Relaxed surfaces of PAl2S2Tl (P-4m2)

Miller indices refer to the conventional cell with roughly a = 3.8 Å, c = 9.2 Å. A slab's termination, or an adsorbate's site, needn't be the most stable one. Unless it was free, the lattice is the bulk crystal's, which may come from another functional.

A (001) slab (8 Al, 4 P, 8 S and 4 Tl atoms), relaxed in r2SCAN+rVV10:
24
Lattice="5.3105 0 0 0 5.3105 0 0 0 33.5012" pbc="T T F"
Tl 0 0 7.656
S 2.655 0 9.278
S 0 2.655 9.278
Al 3.942 1.369 10.609
Al 1.369 3.942 10.609
P 0 0 11.959
P 2.655 2.655 12.054
Al 1.306 1.306 13.401
Al 4.005 4.005 13.401
S 2.655 0 14.73
S 0 2.655 14.73
Tl 2.655 2.655 16.685
Tl 0 0 16.816
S 2.655 0 18.771
S 0 2.655 18.771
Al 3.961 1.349 20.1
Al 1.349 3.961 20.1
P 0 0 21.448
P 2.655 2.655 21.543
Al 1.287 1.287 22.892
Al 4.024 4.024 22.892
S 2.655 0 24.223
S 0 2.655 24.223
Tl 2.655 2.655 25.845

A (001) slab (12 Al, 6 P, 12 S and 6 Tl atoms), relaxed in r2SCAN+rVV10 with the first 14 atoms held:
36
Lattice="5.3105 0 0 0 5.3105 0 0 0 43.0519" pbc="T T F"
Tl 0 0 16.751
Tl 2.655 2.655 16.751
S 2.655 0 18.773
S 0 2.655 18.773
Al 3.983 1.328 20.119
Al 1.328 3.983 20.119
P 0 0 21.526
P 2.655 2.655 21.526
Al 1.328 1.328 22.933
Al 3.983 3.983 22.933
S 2.655 0 24.279
S 0 2.655 24.279
Tl 0 0 26.301
Tl 2.655 2.655 26.301
Tl 0 0 7.657
S 2.655 0 9.279
S 0 2.655 9.279
Al 3.943 1.368 10.61
Al 1.368 3.943 10.61
P 0 0 11.965
P 2.655 2.655 12.051
Al 1.309 1.309 13.403
Al 4.001 4.001 13.403
S 2.655 0 14.732
S 0 2.655 14.732
S 2.655 0 28.32
S 0 2.655 28.32
Al 3.965 1.346 29.649
Al 1.346 3.965 29.649
P 0 0 31.001
P 2.655 2.655 31.087
Al 1.288 1.288 32.442
Al 4.023 4.023 32.442
S 2.655 0 33.772
S 0 2.655 33.772
Tl 2.655 2.655 35.395
